Relaxed crystal structures

TlVF3 (P63/mmc), relaxed in r2SCAN+rVV10:
{"group": "P6_3/mmc", "cell": {"a": 5.842, "c": 5.289}, "sites": [["Tl", "2d", "1/3", "2/3", 0.75], ["V", "2a", 0, 0, 0], ["F", "6h", 0.1564, 0.3128, 0.25]]}

VN2F2 (P4/mmm), relaxed in r2SCAN+rVV10:
{"group": "P4/mmm", "cell": {"a": 3.944, "c": 5.154}, "sites": [["V", "1a", 0, 0, 0], ["F", "2f", 0, 0.5, 0], ["N", "2g", 0, 0, 0.3915]]}

Mn3V7O10 (P2/m), relaxed in r2SCAN+rVV10:
{"group": "P2/m", "cell": {"a": 2.942, "b": 3.136, "c": 21.569, "beta": 92.1}, "sites": [["Mn", "1a", 0, 0, 0], ["Mn", "2n", 0.4602, 0.5, 0.8955], ["V", "1f", 0, 0.5, 0.5], ["V", "2m", 0.1435, 0, 0.2042], ["V", "2m", 0.3806, 0, 0.4016], ["V", "2n", 0.2428, 0.5, 0.6961], ["O", "1e", 0.5, 0.5, 0], ["O", "1g", 0.5, 0, 0.5], ["O", "2m", 0.0463, 0, 0.1048], ["O", "2m", 0.2565, 0, 0.303], ["O", "2n", 0.1195, 0.5, 0.598], ["O", "2n", 0.3552, 0.5, 0.7937]]}

InVCl3 (P63/mmc), relaxed in r2SCAN+rVV10:
{"group": "P6_3/mmc", "cell": {"a": 6.878, "c": 5.866}, "sites": [["In", "2d", "1/3", "2/3", 0.75], ["V", "2a", 0, 0, 0], ["Cl", "6h", 0.1656, 0.3312, 0.25]]}

TlVCl2F (Cmcm), relaxed in r2SCAN+rVV10:
{"group": "Cmcm", "cell": {"a": 6.902, "b": 11.113, "c": 5.626}, "sites": [["V", "4a", 0, 0, 0], ["Tl", "4c", 0, 0.3429, 0.75], ["F", "4c", 0, 0.1322, 0.25], ["Cl", "8g", 0.2465, 0.8982, 0.25]]}

V2O2F (I4/mmm), relaxed in r2SCAN+rVV10:
{"group": "I4/mmm", "cell": {"a": 2.894, "c": 12.477}, "sites": [["V", "4e", 0, 0, 0.1566], ["O", "4e", 0, 0, 0.3275], ["F", "2a", 0, 0, 0]]}

V2O2F (C2/m), relaxed in r2SCAN+rVV10:
{"group": "C2/m", "cell": {"a": 4.105, "b": 4.192, "c": 6.427, "beta": 109.32}, "sites": [["F", "2a", 0, 0, 0], ["V", "4i", 0.185, 0, 0.3201], ["O", "4i", 0.3108, 0, 0.6579]]}

V2O2F (C2/m), relaxed in r2SCAN+rVV10:
{"group": "C2/m", "cell": {"a": 12.457, "b": 2.934, "c": 2.934, "beta": 103.13}, "sites": [["V", "4i", 0.3399, 0, 0.8647], ["O", "4i", 0.171, 0, 0.6529], ["F", "2b", 0, 0.5, 0]]}
